Relaxed structures: SrCaIn2Al2Te8

In SrCaIn2Al2Te8, a fraction x of the Te atoms was replaced by Se. Every composition used one cell of 14 atoms with 8 of these sites, and the atoms and the lattice relaxed.

SrCaIn2Al2Te8 (P422), relaxed in HSE06 (VASP):
{"group": "P422", "cell": {"a": 8.287, "c": 7.029}, "sites": [["Al", "2e", 0, 0.5, 0], ["Ca", "1c", 0.5, 0.5, 0], ["In", "2f", 0, 0.5, 0.5], ["Sr", "1a", 0, 0, 0], ["Te", "8p", 0.1812, 0.3264, 0.2302]]}

SrCaIn2Al2Te5Se3 (P1), relaxed in PBEsol (VASP):
14
Lattice="8.0002 -0.0212 -0.0015 -0.021 7.9311 0.0136 -0.0011 0.0116 6.7838" pbc="T T T"
Al 4.023 0.015 0.001
Ca 4.074 3.911 0.112
Sr 7.93 7.834 0.061
Se 5.386 1.377 1.472
Se 6.587 5.286 1.507
Te 1.481 2.557 1.623
Te 2.57 6.399 1.604
In 4.052 0.086 3.339
In -0.01 4.13 3.417
Te 2.549 1.539 5.195
Te 6.484 2.534 5.182
Te 5.403 6.408 5.18
Se 1.343 5.377 5.304
Al 7.987 4.008 6.782

SrCaIn2Al2Te5Se3 (P1), relaxed in r2SCAN (VASP):
14
Lattice="8.229 -0.043 0.0184 -0.0428 8.0578 0.0026 0.0157 0.0023 6.8599" pbc="T T T"
Al 4.138 0.005 0.014
Sr 8.131 7.938 0.052
Ca 4.261 3.934 0.19
Se 5.494 1.33 1.513
Se 6.815 5.317 1.53
Te 1.47 2.648 1.616
Te 2.662 6.527 1.603
In 4.156 0.048 3.393
In 8.199 4.138 3.457
Te 5.499 6.527 5.248
Te 2.705 1.529 5.273
Te 6.731 2.572 5.261
Se 1.277 5.457 5.327
Al -0.005 4.097 6.839

SrCaIn2Al2Te4Se4 (P2), relaxed in PBEsol (VASP):
{"group": "P2", "cell": {"a": 6.723, "b": 7.88, "c": 7.919, "beta": 90.29}, "sites": [["Al", "1a", 0, 0.5047, 0], ["Al", "1b", 0, 0.0072, 0.5], ["Ca", "1b", 0, 0.4898, 0.5], ["In", "1c", 0.5, 0.5229, 0], ["In", "1d", 0.5, 0.0207, 0.5], ["Se", "2e", 0.2191, 0.1805, 0.33], ["Se", "2e", 0.2196, 0.672, 0.1769], ["Sr", "1a", 0, 0.9921, 0], ["Te", "2e", 0.2399, 0.8102, 0.678], ["Te", "2e", 0.2403, 0.3187, 0.8124]]}

SrCaIn2Al2Te4Se4 (P2), relaxed in r2SCAN (VASP):
{"group": "P2", "cell": {"a": 6.794, "b": 8.029, "c": 8.098, "beta": 90.35}, "sites": [["Al", "1a", 0, 0.5057, 0], ["Al", "1b", 0, 0.0074, 0.5], ["Ca", "1b", 0, 0.4888, 0.5], ["In", "1c", 0.5, 0.5207, 0], ["In", "1d", 0.5, 0.0181, 0.5], ["Se", "2e", 0.2197, 0.1757, 0.3366], ["Se", "2e", 0.2207, 0.6684, 0.1696], ["Sr", "1a", 0, 0.992, 0], ["Te", "2e", 0.2381, 0.3238, 0.8173], ["Te", "2e", 0.2383, 0.8157, 0.6741]]}

SrCaIn2Al2TeSe7 (P1), relaxed in PBEsol (VASP):
14
Lattice="7.6828 -0.0225 -0.0301 -0.0224 7.6725 0.0229 -0.0254 0.0193 6.5791" pbc="T T T"
Al 7.661 3.826 -0.014
Ca 3.853 3.875 0.045
Sr 7.625 7.636 0.055
Se 5.182 1.348 1.455
Se 1.359 2.538 1.504
Se 6.282 5.126 1.498
Se 2.52 6.244 1.477
In 3.881 7.592 3.249
In -0.021 3.835 3.326
Te 2.413 1.491 4.952
Se 6.248 2.531 5.091
Se 1.314 5.206 5.115
Se 5.143 6.265 5.105
Al 3.818 7.649 6.584

SrCaIn2Al2TeSe7 (P1), relaxed in r2SCAN (VASP):
14
Lattice="7.8272 -0.0307 -0.0276 -0.0307 7.8047 0.0178 -0.0236 0.0152 6.6355" pbc="T T T"
Ca 3.93 3.944 0.042
Al 7.8 3.885 -0.015
Al 3.912 7.755 0.008
Sr 7.757 7.757 0.05
Se 5.254 1.321 1.469
Se 1.338 2.616 1.512
Se 6.431 5.175 1.504
Se 2.6 6.379 1.484
In 7.797 3.871 3.321
In 3.944 7.72 3.274
Te 2.497 1.473 5.009
Se 6.405 2.596 5.135
Se 5.196 6.402 5.146
Se 1.292 5.26 5.156

SrCaIn2Al2Se8 (P422), relaxed in PBEsol (VASP):
{"group": "P422", "cell": {"a": 7.6, "c": 6.525}, "sites": [["Al", "2e", 0, 0.5, 0], ["Ca", "1c", 0.5, 0.5, 0], ["In", "2f", 0, 0.5, 0.5], ["Se", "8p", 0.1817, 0.327, 0.2272], ["Sr", "1a", 0, 0, 0]]}

SrCaIn2Al2Se8 (P422), relaxed in r2SCAN (VASP):
{"group": "P422", "cell": {"a": 7.729, "c": 6.579}, "sites": [["Al", "2e", 0, 0.5, 0], ["Ca", "1c", 0.5, 0.5, 0], ["In", "2f", 0, 0.5, 0.5], ["Se", "8p", 0.1769, 0.3313, 0.2268], ["Sr", "1a", 0, 0, 0]]}
